Relaxed surfaces of LaAuBi2 (P4/nmm)

Miller indices refer to the conventional cell with roughly a = 4.7 Å, c = 10.2 Å. A slab's termination, or an adsorbate's site, needn't be the most stable one. Unless it was free, the lattice is the bulk crystal's, which may come from another functional.

A (001) slab (4 Au, 8 Bi and 4 La atoms), relaxed in r2SCAN+rVV10 with the first 7 atoms held:
16
Lattice="4.6701 0 0 0 4.6701 0 0 0 33.2508" pbc="T T F"
La 3.503 3.503 12.632
Bi 3.503 1.168 15.294
Bi 1.168 3.503 15.294
La 1.168 1.168 17.957
Bi 3.503 3.503 18.537
Au 3.503 1.168 20.363
Au 1.168 3.503 20.363
Bi 3.503 3.503 8.049
La 1.168 1.168 8.156
Au 3.503 1.168 10.263
Au 1.168 3.503 10.263
Bi 1.168 1.168 12.063
Bi 1.168 1.168 22.239
La 3.503 3.503 22.699
Bi 3.503 1.168 25.423
Bi 1.168 3.503 25.423

A (112) slab (8 Au, 16 Bi and 8 La atoms), relaxed in r2SCAN+rVV10:
32
Lattice="6.6045 0 0 0 12.0984 0 0 0 24.7143" pbc="T T F"
Bi 0 10.478 7.545
Bi 0 6.251 8.14
Bi 1.763 2.36 8.197
Bi 4.842 2.36 8.197
Au 1.857 8.461 8.323
Au 4.748 8.461 8.323
La 3.302 11.339 8.289
La 3.302 5.549 8.394
Au 1.47 6.682 10.798
Au 5.135 6.682 10.798
Bi 3.302 9.079 10.774
Bi 1.658 0.698 10.934
Bi 4.946 0.698 10.934
La 0 3.812 10.917
La 0 9.655 10.912
Bi 3.302 4.395 11.386
Bi 0 7.183 13.328
La 3.302 1.923 13.802
La 3.302 7.766 13.798
Bi 1.644 10.88 13.78
Bi 4.96 10.88 13.78
Bi 0 2.499 13.94
Au 1.832 4.896 13.916
Au 4.772 4.896 13.916
La 0 6.029 16.32
La 0 0.239 16.426
Au 1.445 3.117 16.391
Au 5.159 3.117 16.391
Bi 1.539 9.218 16.518
Bi 5.065 9.218 16.518
Bi 3.302 5.327 16.574
Bi 3.302 1.1 17.17

A (101) slab (6 Au, 12 Bi and 6 La atoms), relaxed in r2SCAN+rVV10:
24
Lattice="4.6701 0 0 0 11.1607 0 0 0 27.7715" pbc="T T F"
Bi 1.168 7.677 7.81
Bi 1.168 2.994 8.627
Au 3.503 8.752 8.873
La 3.503 5.584 9.705
La 1.168 10.834 9.68
Bi 3.503 2.24 10.55
Au 1.168 7.638 10.729
Bi 3.503 9.612 11.619
Bi 1.168 5.123 12.116
Au 3.503 6.891 12.693
Bi 1.168 1.133 12.889
La 3.503 3.616 13.909
La 1.168 8.934 13.863
Bi 3.503 0.257 14.882
Au 1.168 5.66 15.078
Bi 3.503 7.428 15.656
Bi 1.168 2.939 16.153
Au 3.503 4.913 17.042
Bi 1.168 10.31 17.222
La 3.503 1.716 18.091
La 1.168 6.966 18.067
Au 1.168 3.799 18.899
Bi 3.503 9.557 19.144
Bi 3.503 4.874 19.962

A (111) slab (16 Au, 32 Bi and 16 La atoms), relaxed in r2SCAN+rVV10:
64
Lattice="11.1607 0 0 -3.9083 12.6176 0 0 0 28.1993" pbc="T T F"
Bi 6.472 2.009 8.23
Au 9.158 1.345 8.485
Au 8.321 4.068 8.464
La 5.48 5.272 8.912
Bi 5.499 8.638 8.946
La 3.583 11.371 8.913
Bi 2.978 2.781 9.434
Bi 2.072 5.723 9.395
Bi 1.003 9.062 9.366
Bi 0.075 12.013 9.392
Bi 0.103 0.054 9.72
Bi -1.847 6.328 9.702
La -2.436 9.607 10.1
La -0.304 3.376 10.297
Au 6.815 7.114 11.091
Au 5.747 10.617 11.117
Au 7.583 4.142 11.242
Au 8.658 0.828 11.284
La 3.571 8.032 11.678
La 5.472 1.685 11.751
Bi 4.884 4.952 12.011
Bi 2.896 11.292 11.993
Bi 0.182 8.7 12.384
Bi -0.807 11.822 12.38
Bi 2.177 2.425 12.486
Bi 1.22 5.562 12.483
Bi 7.431 9.228 13.142
Bi 9.322 2.887 13.177
La 9.029 6.241 13.222
La 7.1 12.581 13.274
Au 5.854 6.9 13.964
Au 4.802 10.262 13.97
Au 7.748 0.54 14.23
Au 6.697 3.902 14.235
La 1.542 10.838 14.925
La 3.522 4.561 14.977
Bi 3.229 7.915 15.022
Bi 5.119 1.574 15.057
Bi 0.17 5.239 15.716
Bi -0.787 8.377 15.714
Bi 1.207 2.102 15.815
Bi -1.711 11.597 15.819
Bi 7.666 5.849 16.188
Bi 5.746 12.128 16.206
La 7.078 9.116 16.449
La 8.98 2.769 16.522
Au 3.893 9.974 16.915
Au 4.968 6.659 16.957
Au 6.804 0.184 17.083
Au 5.736 3.687 17.108
La 1.694 7.425 17.902
La 3.826 1.194 18.099
Bi 3.237 4.474 18.497
Bi 1.287 10.748 18.48
Bi 0.386 1.739 18.833
Bi -0.682 5.079 18.805
Bi -1.588 8.02 18.766
Bi -2.594 11.406 18.807
Bi 7.051 2.163 19.254
La 7.071 5.53 19.287
La 5.06 12.048 19.286
Au 4.23 6.733 19.736
Au 3.393 9.456 19.714
Bi 6.078 8.792 19.97

A (113) slab (20 Au, 40 Bi and 20 La atoms), relaxed in r2SCAN+rVV10:
80
Lattice="6.6045 0 0 0 28.3475 0 0 0 27.4483" pbc="T T F"
Bi 1.522 1.355 7.951
Bi 5.082 1.355 7.951
Bi 0 5.042 8.528
Bi 0 9.277 8.568
La 3.302 4.311 8.681
Bi 3.302 24.196 8.662
Au 1.89 7.202 8.909
Au 4.714 7.202 8.909
Bi 3.302 19.199 8.883
La 0 19.175 9.011
Au 1.802 21.835 9.162
Au 4.802 21.835 9.162
La 3.302 10.019 9.524
La 0 24.347 9.732
Bi 1.756 13.064 10.043
Bi 4.848 13.064 10.043
Bi 1.728 27.431 10.053
Bi 4.876 27.431 10.053
La 0 2.09 10.916
La 3.302 16.209 10.856
Au 1.444 4.953 11.246
Au 5.16 4.953 11.246
Bi 0 16.691 11.218
Bi 3.302 2.602 11.384
Bi 3.302 7.283 11.468
Bi 0 21.438 11.495
Au 1.839 19.015 11.581
Au 4.766 19.015 11.581
La 0 7.864 11.712
La 3.302 22.035 11.995
Bi 1.654 10.882 12.411
Bi 4.95 10.882 12.411
Bi 1.666 25.086 12.652
Bi 4.939 25.086 12.652
La 0 13.935 13.088
La 3.302 28.178 13.228
Bi 3.302 14.197 13.346
Bi 0 0.054 13.588
Au 1.492 2.633 13.724
Au 5.112 2.633 13.724
Au 1.78 16.807 13.724
Au 4.825 16.807 13.724
Bi 0 5.212 13.86
Bi 3.302 19.416 14.102
La 3.302 5.436 14.22
La 0 19.678 14.36
Bi 1.666 8.528 14.797
Bi 4.939 8.528 14.797
Bi 1.654 22.732 15.037
Bi 4.95 22.732 15.037
La 3.302 11.579 15.454
La 0 25.75 15.736
Au 1.839 14.599 15.867
Au 4.766 14.599 15.867
Bi 0 12.176 15.954
Bi 3.302 26.331 15.981
Bi 3.302 2.664 16.065
Au 1.444 0.313 16.202
Au 5.16 0.313 16.202
Bi 0 16.923 16.23
La 0 3.176 16.532
La 3.302 17.405 16.592
Bi 1.728 6.183 17.395
Bi 4.876 6.183 17.395
Bi 1.756 20.55 17.405
Bi 4.848 20.55 17.405
La 0 9.267 17.717
La 3.302 23.595 17.924
Au 1.802 11.779 18.287
Au 4.802 11.779 18.287
La 0 14.439 18.437
Au 1.89 26.412 18.539
Au 4.714 26.412 18.539
Bi 3.302 14.414 18.565
La 3.302 0.956 18.768
Bi 3.302 9.418 18.786
Bi 0 0.224 18.92
Bi 0 24.337 18.88
Bi 1.522 3.912 19.497
Bi 5.082 3.912 19.497
